Relaxed structures: Fm-3m Ag(111) on Fm-3m ScB12(111)

13 cells of Ag(111) on 4 of ScB12(111), with [4-1-3] along [10-1]; the film is strained by +0.5% and +0.5% in the plane and −0.2% along its normal. The learned potential PET-MAD placed the film on the substrate, for up to three pairs of terminations. DFT then relaxed up to 6 Å on each side of the interface, with the rest of the substrate held and the rest of the film rigid, and the same atoms of each slab alone.

The interface (65 Ag, 144 B and 12 Sc atoms), relaxed in r2SCAN+rVV10:
221
Lattice="10.4628 0 0 -5.2314 9.061 0 0 0 35.84" pbc="T T F"
B 2.627 0.598 6.621
B 7.858 0.598 6.621
B 1.822 1.978 6.627
B 3.417 1.983 6.618
B 7.053 1.978 6.627
B 8.648 1.983 6.618
B 0.011 5.128 6.621
B 5.243 5.128 6.621
B -0.794 6.508 6.627
B 0.801 6.514 6.618
B 4.437 6.508 6.627
B 6.032 6.514 6.618
Sc 5.225 -0.001 7.352
Sc 10.456 -0.001 7.352
Sc 2.609 4.53 7.352
Sc 7.841 4.53 7.352
B 0.004 4.023 7.844
B 5.236 4.023 7.844
B -2.611 8.554 7.844
B 2.62 8.554 7.844
B -0.865 2.529 7.851
B 0.863 2.526 7.85
B 4.366 2.529 7.851
B 6.094 2.526 7.85
B -3.481 7.059 7.851
B -1.753 7.056 7.85
B 1.75 7.059 7.851
B 3.478 7.056 7.85
B 1.728 0.02 9.296
B 3.502 0.02 9.299
B 6.959 0.02 9.296
B 8.734 0.02 9.299
B 0.881 1.483 9.298
B 4.346 1.485 9.298
B 6.112 1.483 9.298
B 9.577 1.485 9.298
B 1.77 3.015 9.307
B 3.46 3.016 9.307
B 7.001 3.015 9.307
B 8.691 3.016 9.307
B -0.888 4.551 9.296
B 0.887 4.551 9.299
B 4.344 4.551 9.296
B 6.118 4.551 9.299
B -1.735 6.014 9.298
B 1.73 6.015 9.298
B 3.497 6.014 9.298
B 6.962 6.015 9.298
B -0.846 7.545 9.307
B 0.844 7.547 9.307
B 4.386 7.545 9.307
B 6.075 7.547 9.307
B 0.001 2 10.741
B 5.232 2 10.741
B -0.883 3.532 10.742
B 0.882 3.534 10.744
B 4.348 3.532 10.742
B 6.114 3.534 10.744
B -2.615 6.531 10.741
B 2.617 6.531 10.741
B -3.499 8.062 10.742
B -1.733 8.064 10.744
B 1.733 8.062 10.742
B 3.498 8.064 10.744
Sc 2.616 1.51 11.421
Sc 7.847 1.51 11.421
Sc 0 6.041 11.421
Sc 5.231 6.041 11.421
B 0 1.023 12.11
B 5.231 1.023 12.11
B -1.73 4.019 12.11
B 1.73 4.019 12.11
B 3.502 4.019 12.11
B 6.961 4.019 12.11
B -2.616 5.554 12.11
B 2.616 5.554 12.11
B -4.345 8.55 12.11
B -0.886 8.55 12.11
B 0.886 8.55 12.11
B 4.345 8.55 12.11
B 1.772 0 13.556
B 3.459 0 13.556
B 7.003 0 13.556
B 8.691 0 13.556
B -0.886 1.535 13.556
B 0.886 1.535 13.556
B 4.345 1.535 13.556
B 6.117 1.535 13.556
B -1.73 2.996 13.556
B 1.73 2.996 13.556
B 3.502 2.996 13.556
B 6.961 2.996 13.556
B -0.844 4.531 13.556
B 0.844 4.531 13.556
B 4.388 4.531 13.556
B 6.075 4.531 13.556
B -3.502 6.065 13.556
B -1.73 6.065 13.556
B 1.73 6.065 13.556
B 3.502 6.065 13.556
B -4.345 7.526 13.556
B -0.886 7.526 13.556
B 0.886 7.526 13.556
B 4.345 7.526 13.556
B 4.276 0.43 15.013
B 6.088 0.395 14.994
B 9.578 0.53 14.977
B 0.859 0.645 15.004
B 7.777 3.459 15.03
B 2.754 3.551 15.022
B -1.665 4.904 15.027
B 1.791 5.118 15.034
B 3.555 5.122 15.048
B 7.005 5.057 15.008
B -0.121 7.959 15.023
B 5.305 8.109 14.958
Sc -0.144 2.929 15.648
Sc -2.684 7.496 15.593
Sc 2.69 7.588 15.583
Sc 5.291 3.132 15.686
B 7.033 0.816 16.334
B 8.753 1.052 16.337
B 5.317 7.125 16.294
B 3.274 0.767 16.385
B 1.628 1.327 16.396
B 2.937 2.485 16.392
B 7.691 2.451 16.421
B -0.684 5.254 16.43
B 6.135 5.57 16.369
B 1.004 5.797 16.445
B -0.315 6.96 16.424
B 4.346 5.702 16.47
B 1.886 0.011 17.509
B 4.306 1.617 17.534
B 1.668 2.928 17.503
B 0.778 4.431 17.53
B 6.043 1.527 17.594
B -1.672 6.076 17.649
B 0.929 7.37 17.586
B 4.253 7.477 17.585
B 3.353 8.943 17.606
B -4.21 7.592 17.683
B 9.574 1.44 17.83
B 6.12 4.539 17.846
B -3.374 6.092 17.783
B 1.654 8.91 17.796
B 0.789 1.421 17.904
B 8.678 2.913 17.903
B 6.905 3.032 17.887
B 3.482 3.106 17.915
B -0.943 4.383 17.886
B 4.36 4.547 17.915
B -0.857 7.611 17.925
B -1.628 9.057 17.887
B 1.742 5.92 18.029
B 3.453 6.009 17.976
Ag 7.054 1.333 19.749
Ag 2.164 2.671 19.826
Ag 0.242 4.843 19.842
Ag 5.783 6.232 19.754
Ag -3.79 9.001 19.826
Ag 4.251 0.716 19.944
Ag 7.846 4.154 19.875
Ag -1.789 6.886 19.936
Ag 0.987 7.609 19.889
Ag 3.827 8.282 19.859
Ag -0.636 2.025 20.024
Ag 5.014 3.45 19.965
Ag 2.996 5.45 20.097
Ag -0.185 0.392 22.229
Ag 2.599 1.098 22.229
Ag 5.462 1.812 22.234
Ag 8.226 2.508 22.243
Ag 0.615 3.211 22.221
Ag 6.239 4.629 22.219
Ag -1.405 5.273 22.225
Ag 4.25 6.709 22.24
Ag -3.421 7.377 22.185
Ag -0.602 8.097 22.235
Ag 2.215 8.795 22.179
Ag 3.409 3.847 22.277
Ag 1.373 5.999 22.259
Ag 5.834 0.174 24.572
Ag 8.651 0.871 24.572
Ag 1.005 1.568 24.572
Ag 3.822 2.265 24.572
Ag 6.639 2.962 24.572
Ag -1.007 3.659 24.572
Ag 1.81 4.356 24.572
Ag 4.627 5.053 24.572
Ag -3.019 5.75 24.572
Ag -0.202 6.447 24.572
Ag 2.615 7.144 24.572
Ag 5.432 7.841 24.572
Ag -2.214 8.538 24.572
Ag 4.229 0.638 26.913
Ag 7.046 1.335 26.913
Ag -0.6 2.032 26.913
Ag 2.217 2.729 26.913
Ag 5.034 3.426 26.913
Ag 7.851 4.123 26.913
Ag 0.205 4.82 26.913
Ag 3.022 5.517 26.913
Ag 5.839 6.214 26.913
Ag -1.807 6.911 26.913
Ag 1.009 7.608 26.913
Ag 3.826 8.305 26.913
Ag -3.82 9.002 26.913
Ag -0.2 0.407 29.264
Ag 2.617 1.104 29.264
Ag 5.434 1.801 29.264
Ag 8.251 2.498 29.264
Ag 0.605 3.195 29.264
Ag 3.422 3.892 29.264
Ag 6.239 4.589 29.264
Ag -1.407 5.286 29.264
Ag 1.41 5.983 29.264
Ag 4.227 6.68 29.264
Ag -3.419 7.377 29.264
Ag -0.602 8.074 29.264
Ag 2.215 8.771 29.264

The strained slab of Fm-3m Ag(111) alone (65 Ag atoms), relaxed in r2SCAN+rVV10:
65
Lattice="10.4628 0 0 -5.2314 9.061 0 0 0 22.4" pbc="T T F"
Ag 4.286 0.694 6.514
Ag 7.103 1.389 6.51
Ag -0.541 2.085 6.512
Ag 2.273 2.782 6.511
Ag 5.091 3.481 6.51
Ag 7.91 4.177 6.513
Ag 0.263 4.874 6.511
Ag 3.078 5.57 6.511
Ag 5.896 6.266 6.513
Ag -1.749 6.964 6.511
Ag 1.067 7.661 6.512
Ag 3.884 8.36 6.513
Ag -3.763 9.054 6.512
Ag -0.14 0.457 8.863
Ag 2.675 1.155 8.863
Ag 5.493 1.847 8.858
Ag 8.31 2.548 8.861
Ag 0.665 3.246 8.861
Ag 3.483 3.942 8.861
Ag 6.298 4.638 8.862
Ag -1.347 5.336 8.862
Ag 1.469 6.033 8.862
Ag 4.285 6.73 8.861
Ag -3.36 7.427 8.861
Ag -0.544 8.123 8.861
Ag 2.274 8.822 8.863
Ag 5.894 0.225 11.198
Ag 8.71 0.922 11.198
Ag 1.065 1.619 11.198
Ag 3.881 2.316 11.198
Ag 6.698 3.013 11.198
Ag -0.948 3.71 11.198
Ag 1.869 4.407 11.198
Ag 4.686 5.104 11.198
Ag -2.96 5.801 11.198
Ag -0.143 6.498 11.198
Ag 2.674 7.195 11.198
Ag 5.491 7.892 11.198
Ag -2.155 8.589 11.198
Ag 4.288 0.689 13.54
Ag 7.105 1.386 13.54
Ag -0.541 2.083 13.54
Ag 2.276 2.78 13.54
Ag 5.093 3.477 13.54
Ag 7.91 4.174 13.54
Ag 0.264 4.871 13.54
Ag 3.081 5.568 13.54
Ag 5.898 6.265 13.54
Ag -1.748 6.962 13.54
Ag 1.069 7.659 13.54
Ag 3.885 8.356 13.54
Ag -3.76 9.053 13.54
Ag -0.141 0.458 15.89
Ag 2.676 1.155 15.89
Ag 5.493 1.852 15.89
Ag 8.31 2.549 15.89
Ag 0.664 3.246 15.89
Ag 3.481 3.943 15.89
Ag 6.298 4.64 15.89
Ag -1.348 5.337 15.89
Ag 1.469 6.034 15.89
Ag 4.286 6.731 15.89
Ag -3.36 7.428 15.89
Ag -0.543 8.125 15.89
Ag 2.274 8.822 15.89

The interface (65 Ag, 144 B and 12 Sc atoms), relaxed in r2SCAN+rVV10:
221
Lattice="10.4628 0 0 -5.2314 9.061 0 0 0 35.84" pbc="T T F"
B 0.521 1.291 6.512
B 5.753 1.291 6.512
B -1.233 4.315 6.508
B 3.999 4.315 6.508
B -2.094 5.821 6.512
B 3.137 5.821 6.512
B -3.848 8.846 6.508
B 1.383 8.846 6.508
B 4.051 1.319 6.812
B 9.282 1.319 6.812
B 3.203 2.821 6.835
B 8.435 2.821 6.835
B 1.435 5.85 6.812
B 6.666 5.85 6.812
B 0.588 7.351 6.835
B 5.819 7.351 6.835
B 1.44 2.688 6.883
B 6.671 2.688 6.883
B 0.44 4.413 6.868
B 5.672 4.413 6.868
B -1.176 7.219 6.883
B 4.055 7.219 6.883
B -2.176 8.943 6.868
B 3.056 8.943 6.868
B 0.043 1.988 8.129
B 5.274 1.988 8.129
B -0.858 3.602 8.135
B 4.373 3.602 8.135
B -2.573 6.518 8.129
B 2.659 6.518 8.129
B -3.474 8.132 8.135
B 1.757 8.132 8.135
B 0.87 3.516 8.268
B 6.101 3.516 8.268
B -1.746 8.047 8.268
B 3.485 8.047 8.268
Sc 2.602 1.498 8.988
Sc 7.833 1.498 8.988
Sc -0.014 6.028 8.988
Sc 5.218 6.028 8.988
B 0.003 1.028 9.548
B 5.235 1.028 9.548
B -1.717 4.044 9.55
B 3.514 4.044 9.55
B -2.612 5.559 9.548
B 2.619 5.559 9.548
B -4.333 8.575 9.55
B 0.898 8.575 9.55
B 1.749 4.024 9.596
B 6.981 4.024 9.596
B -0.867 8.554 9.596
B 4.365 8.554 9.596
B 1.772 0 11.011
B 3.459 0 11.011
B 7.003 0 11.011
B 8.691 0 11.011
B -0.886 1.535 11.011
B 0.886 1.535 11.011
B 4.345 1.535 11.011
B 6.117 1.535 11.011
B -1.73 2.996 11.011
B 1.73 2.996 11.011
B 3.502 2.996 11.011
B 6.961 2.996 11.011
B -0.844 4.531 11.011
B 0.844 4.531 11.011
B 4.388 4.531 11.011
B 6.075 4.531 11.011
B -3.502 6.065 11.011
B -1.73 6.065 11.011
B 1.73 6.065 11.011
B 3.502 6.065 11.011
B -4.345 7.526 11.011
B -0.886 7.526 11.011
B 0.886 7.526 11.011
B 4.345 7.526 11.011
B 0.886 0.511 12.457
B 4.345 0.511 12.457
B 6.117 0.511 12.457
B 9.577 0.511 12.457
B 2.616 3.508 12.457
B 7.847 3.508 12.457
B -1.73 5.042 12.457
B 1.73 5.042 12.457
B 3.502 5.042 12.457
B 6.961 5.042 12.457
B 0 8.038 12.457
B 5.231 8.038 12.457
Sc 0 3.02 13.146
Sc 5.231 3.02 13.146
Sc -2.616 7.551 13.146
Sc 2.616 7.551 13.146
B 6.958 0.934 13.849
B 1.719 0.991 13.835
B 3.481 1.045 13.806
B 8.725 1.003 13.826
B 7.805 2.509 13.809
B 2.555 2.565 13.845
B -0.896 5.545 13.831
B 0.876 5.52 13.83
B 4.386 5.519 13.812
B 6.163 5.569 13.845
B 0.023 7.072 13.834
B 5.238 7.077 13.834
B 3.431 0.006 15.226
B 6.033 1.516 15.243
B 8.71 3 15.246
B -0.886 4.462 15.202
B 1.804 6.089 15.189
B 3.499 6.074 15.226
B -0.953 7.598 15.181
B 4.334 7.605 15.245
B -0.857 1.498 15.266
B 0.83 1.548 15.272
B 4.339 1.526 15.267
B 6.949 3.027 15.26
B 1.721 3.107 15.336
B 3.49 3.076 15.268
B 4.354 4.541 15.285
B 6.118 4.503 15.26
B -3.421 6.024 15.339
B -4.366 7.569 15.338
B 3.45 9.041 15.284
B -3.551 9.059 15.304
B 0.896 4.606 15.406
B -1.711 5.987 15.391
B 0.768 7.556 15.437
B 1.653 9.031 15.375
B 2.574 0.56 16.715
B 8.691 1.938 16.712
B 6.947 1.957 16.702
B 3.44 2.062 16.718
B -0.282 5.08 16.691
B 5.277 5.058 16.723
B 0.986 6.268 16.692
B 4.466 6.603 16.685
B -0.672 6.784 16.671
B 7.816 0.423 16.796
B 1.674 2.065 16.768
B 6.213 6.549 16.799
Sc 5.172 0.159 17.25
Sc 2.718 4.49 17.243
Sc 7.738 4.451 17.243
Sc 10.432 0.03 17.283
B -0.952 2.511 18.034
B 6.027 2.529 17.962
B 4.358 2.574 18.01
B -0.298 4.019 17.987
B 5.237 4.007 18.013
B 1.936 6.773 17.988
B 3.552 7.035 17.998
B -1.588 7.319 17.969
B -2.568 8.628 18.038
B 0.74 2.656 18.059
B -3.273 7.061 18.102
B 2.537 8.391 18.105
Ag 7.197 0.931 19.877
Ag 2.48 2.394 19.857
Ag 6.099 5.735 19.876
Ag 4.273 0.219 19.997
Ag -0.286 1.595 20.045
Ag 8.196 3.581 19.965
Ag 0.594 4.504 20.002
Ag 3.309 5.287 19.961
Ag -1.611 6.332 20.005
Ag 1.076 7.311 19.996
Ag 4.028 8.003 20.04
Ag -3.677 8.534 20.033
Ag 5.262 3.025 20.191
Ag 2.806 0.733 22.339
Ag 8.464 2.05 22.333
Ag 1.652 5.62 22.345
Ag 4.492 6.286 22.331
Ag 0.024 0.005 22.376
Ag 5.634 1.354 22.358
Ag 0.843 2.806 22.359
Ag 3.622 3.533 22.355
Ag 6.519 4.19 22.355
Ag -1.155 4.857 22.352
Ag -3.193 6.953 22.36
Ag -0.419 7.667 22.353
Ag 2.425 8.373 22.364
Ag 8.881 0.47 24.696
Ag 1.235 1.167 24.696
Ag 4.052 1.864 24.696
Ag 6.869 2.561 24.696
Ag -0.777 3.258 24.696
Ag 2.04 3.955 24.696
Ag 4.856 4.652 24.696
Ag -2.79 5.349 24.696
Ag 0.027 6.046 24.696
Ag 2.844 6.743 24.696
Ag 5.661 7.44 24.696
Ag -1.985 8.137 24.696
Ag 0.832 8.834 24.696
Ag 4.458 0.237 27.038
Ag 7.275 0.934 27.038
Ag -0.371 1.631 27.038
Ag 2.446 2.328 27.038
Ag 5.263 3.025 27.038
Ag 8.08 3.722 27.038
Ag 0.434 4.419 27.038
Ag 3.251 5.116 27.038
Ag 6.068 5.813 27.038
Ag -1.578 6.51 27.038
Ag 1.239 7.207 27.038
Ag 4.056 7.904 27.038
Ag -3.59 8.601 27.038
Ag 0.029 0.006 29.389
Ag 2.846 0.703 29.389
Ag 5.663 1.4 29.389
Ag 8.48 2.097 29.389
Ag 0.834 2.794 29.389
Ag 3.651 3.491 29.389
Ag 6.468 4.188 29.389
Ag -1.178 4.885 29.389
Ag 1.639 5.582 29.389
Ag 4.456 6.279 29.389
Ag -3.19 6.976 29.389
Ag -0.373 7.673 29.389
Ag 2.444 8.37 29.389

The slab of Fm-3m ScB12(111) alone (144 B and 12 Sc atoms), relaxed in r2SCAN+rVV10:
156
Lattice="10.4628 0 0 -5.2314 9.061 0 0 0 25.6" pbc="T T F"
B 0.521 1.291 7.029
B 5.753 1.291 7.029
B -1.233 4.315 7.025
B 3.999 4.315 7.025
B -2.094 5.821 7.029
B 3.137 5.821 7.029
B -3.848 8.846 7.025
B 1.383 8.846 7.025
B 4.051 1.319 7.329
B 9.282 1.319 7.329
B 1.435 5.85 7.329
B 6.666 5.85 7.329
B 1.44 2.688 7.4
B 6.671 2.688 7.4
B 3.203 2.821 7.352
B 8.435 2.821 7.352
B 0.44 4.413 7.385
B 5.672 4.413 7.385
B -1.176 7.219 7.4
B 4.055 7.219 7.4
B 0.588 7.351 7.352
B 5.819 7.351 7.352
B -2.176 8.943 7.385
B 3.056 8.943 7.385
B 0.043 1.988 8.646
B 5.274 1.988 8.646
B -2.573 6.518 8.646
B 2.659 6.518 8.646
B -0.858 3.602 8.652
B 4.373 3.602 8.652
B -3.474 8.132 8.652
B 1.757 8.132 8.652
B 0.87 3.516 8.784
B 6.101 3.516 8.784
B -1.746 8.047 8.784
B 3.485 8.047 8.784
Sc 2.602 1.498 9.504
Sc 7.833 1.498 9.504
Sc -0.014 6.028 9.504
Sc 5.218 6.028 9.504
B 0.003 1.028 10.065
B 5.235 1.028 10.065
B -1.717 4.044 10.066
B 1.749 4.024 10.113
B 3.514 4.044 10.066
B 6.981 4.024 10.113
B -2.612 5.559 10.065
B 2.619 5.559 10.065
B -4.333 8.575 10.066
B -0.867 8.554 10.113
B 0.898 8.575 10.066
B 4.365 8.554 10.113
B 1.772 0 11.527
B 3.459 0 11.527
B 7.003 0 11.527
B 8.691 0 11.527
B -0.886 1.535 11.527
B 0.886 1.535 11.527
B 4.345 1.535 11.527
B 6.117 1.535 11.527
B -1.73 2.996 11.527
B 1.73 2.996 11.527
B 3.502 2.996 11.527
B 6.961 2.996 11.527
B -0.844 4.531 11.527
B 0.844 4.531 11.527
B 4.388 4.531 11.527
B 6.075 4.531 11.527
B -3.502 6.065 11.527
B -1.73 6.065 11.527
B 1.73 6.065 11.527
B 3.502 6.065 11.527
B -4.345 7.526 11.527
B -0.886 7.526 11.527
B 0.886 7.526 11.527
B 4.345 7.526 11.527
B 0.886 0.511 12.974
B 4.345 0.511 12.974
B 6.117 0.511 12.974
B 9.577 0.511 12.974
B 2.616 3.508 12.974
B 7.847 3.508 12.974
B -1.73 5.042 12.974
B 1.73 5.042 12.974
B 3.502 5.042 12.974
B 6.961 5.042 12.974
B 0 8.038 12.974
B 5.231 8.038 12.974
Sc 0 3.02 13.663
Sc 5.231 3.02 13.663
Sc -2.616 7.551 13.663
Sc 2.616 7.551 13.663
B 3.503 1.03 14.34
B 8.733 1.024 14.341
B 2.575 2.539 14.347
B 7.81 2.534 14.346
B -0.869 5.514 14.346
B 4.364 5.514 14.344
B 1.732 0.969 14.353
B 6.962 0.966 14.355
B 0.904 5.542 14.355
B 6.138 5.543 14.356
B 0 7.068 14.351
B 5.228 7.068 14.35
B -0.846 1.496 15.795
B 0.847 1.514 15.795
B 4.383 1.498 15.796
B 6.076 1.512 15.795
B -1.74 3.019 15.79
B 3.493 3.024 15.788
B 1.731 3.064 15.811
B 6.963 3.057 15.81
B -0.88 4.485 15.776
B 0.901 4.546 15.848
B 4.353 4.49 15.777
B 6.132 4.538 15.84
B -3.414 6.039 15.786
B -1.719 6.023 15.83
B 1.816 6.044 15.778
B 3.51 6.028 15.821
B -0.912 7.594 15.756
B 4.325 7.594 15.763
B -3.543 9.03 15.816
B 1.687 9.029 15.822
B -1.768 9.054 15.783
B 3.466 9.052 15.788
B 0.835 7.554 15.872
B 6.075 7.553 15.86
B 2.552 0.505 17.249
B 3.483 1.973 17.243
B 8.717 1.963 17.244
B -0.106 5.05 17.247
B 5.146 5.048 17.247
B -0.745 6.673 17.234
B 4.474 6.656 17.236
B 7.787 0.495 17.255
B 1.75 2.037 17.253
B 6.983 2.026 17.254
B 0.968 6.414 17.26
B 6.194 6.433 17.263
Sc 5.167 0.082 17.83
Sc 10.409 0.064 17.825
Sc 2.613 4.486 17.831
Sc 7.838 4.5 17.827
B -0.11 3.924 18.439
B 5.148 3.923 18.437
B -3.224 6.918 18.429
B 2.013 6.898 18.427
B -2.636 8.44 18.425
B 2.598 8.425 18.424
B -0.78 2.471 18.47
B 4.442 2.486 18.474
B 0.807 2.611 18.469
B 6.03 2.585 18.47
B -1.664 7.186 18.516
B 3.57 7.172 18.528
